Relaxed structures: Cs2Zn3Cd5P2As4

In Cs2Zn3Cd5P2As4, every Cs atom was replaced by Na, K or Rb. Each began in the structure of Cs2Zn3Cd5P2As4, and the atoms and the lattice relaxed within its symmetry.

Cs2Zn3Cd5P2As4 (Fmm2), unstable to distortion according to a learned potential, relaxed in HSE06 (VASP):
{"group": "Fmm2", "cell": {"a": 8.715, "b": 8.836, "c": 21.605}, "sites": [["As", "8c", 0, 0.2347, 0.645], ["As", "8c", 0, 0.2475, 0.8571], ["Cd", "4a", 0, 0, 0.0834], ["Cd", "4a", 0, 0, 0.4243], ["Cd", "4a", 0, 0, 0.928], ["Cd", "8b", 0.25, 0.25, 0.0732], ["Cs", "8d", 0.2476, 0, 0.2506], ["P", "8d", 0.2442, 0, 0.4988], ["Zn", "4a", 0, 0, 0.5782], ["Zn", "8b", 0.25, 0.25, 0.4185]]}

Na2Zn3Cd5P2As4 (Fmm2), unstable to distortion according to a learned potential, relaxed in PBEsol (GPAW):
{"group": "Fmm2", "cell": {"a": 8.431, "b": 8.537, "c": 19.739}, "sites": [["As", "8c", 0, 0.2256, 0.6628], ["As", "8c", 0, 0.2497, 0.839], ["Cd", "4a", 0, 0, 0.0971], ["Cd", "4a", 0, 0, 0.4181], ["Cd", "4a", 0, 0, 0.9198], ["Cd", "8b", 0.25, 0.25, 0.0797], ["Na", "8d", 0.244, 0, 0.7512], ["P", "8d", 0.2475, 0, 0.4985], ["Zn", "4a", 0, 0, 0.5801], ["Zn", "8b", 0.25, 0.25, 0.4112]]}

Na2Zn3Cd5P2As4 (Fmm2), unstable to distortion according to a learned potential, relaxed in r2SCAN (VASP):
{"group": "Fmm2", "cell": {"a": 8.517, "b": 8.647, "c": 20.173}, "sites": [["As", "8c", 0, 0.2245, 0.6593], ["As", "8c", 0, 0.2466, 0.8423], ["Cd", "4a", 0, 0, 0.0998], ["Cd", "4a", 0, 0, 0.4173], ["Cd", "4a", 0, 0, 0.9233], ["Cd", "8b", 0.25, 0.25, 0.0781], ["Na", "8d", 0.2251, 0, 0.7514], ["P", "8d", 0.2448, 0, 0.4985], ["Zn", "4a", 0, 0, 0.5789], ["Zn", "8b", 0.25, 0.25, 0.4108]]}

K2Zn3Cd5P2As4 (Fmm2), unstable to distortion according to a learned potential, relaxed in PBEsol (GPAW):
{"group": "Fmm2", "cell": {"a": 8.51, "b": 8.611, "c": 20.25}, "sites": [["As", "8c", 0, 0.2328, 0.6567], ["As", "8c", 0, 0.2458, 0.8456], ["Cd", "4a", 0, 0, 0.0885], ["Cd", "4a", 0, 0, 0.4181], ["Cd", "4a", 0, 0, 0.9247], ["Cd", "8b", 0.25, 0.25, 0.0776], ["K", "8d", 0.2476, 0, 0.2508], ["P", "8d", 0.2425, 0, 0.4985], ["Zn", "4a", 0, 0, 0.5813], ["Zn", "8b", 0.25, 0.25, 0.4145]]}

K2Zn3Cd5P2As4 (Fmm2), unstable to distortion according to a learned potential, relaxed in r2SCAN (VASP):
{"group": "Fmm2", "cell": {"a": 8.591, "b": 8.717, "c": 20.654}, "sites": [["As", "8c", 0, 0.2322, 0.6544], ["As", "8c", 0, 0.2467, 0.8479], ["Cd", "4a", 0, 0, 0.0895], ["Cd", "4a", 0, 0, 0.42], ["Cd", "4a", 0, 0, 0.9254], ["Cd", "8b", 0.25, 0.25, 0.0766], ["K", "8d", 0.2494, 0, 0.2508], ["P", "8d", 0.2434, 0, 0.4987], ["Zn", "4a", 0, 0, 0.5819], ["Zn", "8b", 0.25, 0.25, 0.4132]]}

Rb2Zn3Cd5P2As4 (Fmm2), unstable to distortion according to a learned potential, relaxed in PBEsol (GPAW):
{"group": "Fmm2", "cell": {"a": 8.546, "b": 8.65, "c": 20.617}, "sites": [["As", "8c", 0, 0.2335, 0.6528], ["As", "8c", 0, 0.2458, 0.8495], ["Cd", "4a", 0, 0, 0.0861], ["Cd", "4a", 0, 0, 0.4198], ["Cd", "4a", 0, 0, 0.9263], ["Cd", "8b", 0.25, 0.25, 0.076], ["P", "8d", 0.2423, 0, 0.4985], ["Rb", "8d", 0.2467, 0, 0.2508], ["Zn", "4a", 0, 0, 0.5799], ["Zn", "8b", 0.25, 0.25, 0.4164]]}

Rb2Zn3Cd5P2As4 (Fmm2), unstable to distortion according to a learned potential, relaxed in r2SCAN (VASP):
{"group": "Fmm2", "cell": {"a": 8.632, "b": 8.758, "c": 21.016}, "sites": [["As", "8c", 0, 0.2327, 0.6506], ["As", "8c", 0, 0.2465, 0.8517], ["Cd", "4a", 0, 0, 0.087], ["Cd", "4a", 0, 0, 0.4213], ["Cd", "4a", 0, 0, 0.9268], ["Cd", "8b", 0.25, 0.25, 0.0752], ["P", "8d", 0.2431, 0, 0.4986], ["Rb", "8d", 0.2477, 0, 0.2509], ["Zn", "4a", 0, 0, 0.5799], ["Zn", "8b", 0.25, 0.25, 0.4155]]}

Rb2Zn3Cd5P2As4 (Fmm2), held on the lattice of Cs2Zn3Cd5P2As4, relaxed in HSE06 (VASP):
{"group": "Fmm2", "cell": {"a": 8.715, "b": 8.836, "c": 21.604}, "sites": [["As", "8c", 0, 0.2341, 0.6464], ["As", "8c", 0, 0.2476, 0.8557], ["Cd", "4a", 0, 0, 0.0849], ["Cd", "4a", 0, 0, 0.4239], ["Cd", "4a", 0, 0, 0.9276], ["Cd", "8b", 0.25, 0.25, 0.0736], ["P", "8d", 0.2445, 0, 0.4989], ["Rb", "8d", 0.2499, 0, 0.7503], ["Zn", "4a", 0, 0, 0.5789], ["Zn", "8b", 0.25, 0.25, 0.4173]]}

Rb2Zn3Cd5P2As4 (Fmm2), held on the lattice of Cs2Zn3Cd5P2As4, relaxed in PBEsol (GPAW):
{"group": "Fmm2", "cell": {"a": 8.586, "b": 8.693, "c": 21.063}, "sites": [["As", "8c", 0, 0.2331, 0.6498], ["As", "8c", 0, 0.2461, 0.8524], ["Cd", "4a", 0, 0, 0.0852], ["Cd", "4a", 0, 0, 0.4215], ["Cd", "4a", 0, 0, 0.9274], ["Cd", "8b", 0.25, 0.25, 0.0747], ["P", "8d", 0.2427, 0, 0.4986], ["Rb", "8d", 0.2478, 0, 0.2507], ["Zn", "4a", 0, 0, 0.5785], ["Zn", "8b", 0.25, 0.25, 0.4174]]}

Rb2Zn3Cd5P2As4 (Fmm2), held on the lattice of Cs2Zn3Cd5P2As4, relaxed in r2SCAN (VASP):
{"group": "Fmm2", "cell": {"a": 8.679, "b": 8.812, "c": 21.547}, "sites": [["As", "8c", 0, 0.2324, 0.6472], ["As", "8c", 0, 0.2469, 0.855], ["Cd", "4a", 0, 0, 0.0861], ["Cd", "4a", 0, 0, 0.4232], ["Cd", "4a", 0, 0, 0.9281], ["Cd", "8b", 0.25, 0.25, 0.0737], ["P", "8d", 0.2435, 0, 0.4988], ["Rb", "8d", 0.2491, 0, 0.2507], ["Zn", "4a", 0, 0, 0.5785], ["Zn", "8b", 0.25, 0.25, 0.4167]]}
